Relaxed crystal structures

K2PdI3Br3 (R3m), relaxed in r2SCAN:
{"group": "R3m", "cell": {"a": 7.691, "c": 18.613}, "sites": [["Pd", "3a", 0, 0, 0], ["K", "3a", 0, 0, 0.2534], ["K", "3a", 0, 0, 0.7659], ["I", "9b", 0.1618, -0.1618, 0.0834], ["Br", "9b", -0.1557, 0.1557, -0.0778]]}

K2PdI2Br4 (Imm2), relaxed in r2SCAN+rVV10:
{"group": "Imm2", "cell": {"a": 7.5, "b": 10.387, "c": 7.437}, "sites": [["Pd", "2a", 0, 0, 0], ["K", "4d", 0, 0.2507, 0.5059], ["I", "4c", 0.2462, 0, 0.2535], ["Br", "4c", 0.2404, 0, 0.7625], ["Br", "4d", 0, 0.2391, 0.0031]]}

K2PdI2Br4 (Imm2), relaxed in r2SCAN:
{"group": "Imm2", "cell": {"a": 7.62, "b": 10.558, "c": 7.537}, "sites": [["Pd", "2a", 0, 0, 0], ["K", "4d", 0, 0.25, 0.5067], ["I", "4c", 0.2443, 0, 0.2506], ["Br", "4c", 0.2365, 0, 0.7647], ["Br", "4d", 0, 0.2359, 0.0023]]}

K2PdI2Br4 (C2/m), relaxed in r2SCAN+rVV10:
{"group": "C2/m", "cell": {"a": 12.011, "b": 7.417, "c": 7.992, "beta": 126.56}, "sites": [["K", "4i", 0.2565, 0, 0.7559], ["Pd", "2a", 0, 0, 0], ["I", "4i", 0.2707, 0, 0.3263], ["Br", "8j", 0.0416, 0.2369, 0.821]]}

K2PdI2Br4 (Cm), relaxed in r2SCAN:
{"group": "Cm", "cell": {"a": 10.25, "b": 11.295, "c": 7.232, "beta": 134.48}, "sites": [["K", "4b", 0, 0.2495, 0], ["Pd", "2a", 0.0356, 0, 0.5365], ["I", "2a", 0.2384, 0, 0.4298], ["I", "2a", 0.7321, 0, 0.0305], ["Br", "2a", 0.3254, 0, 0.0207], ["Br", "2a", 0.8399, 0, 0.6306], ["Br", "4b", 0.0312, 0.2215, 0.5313]]}
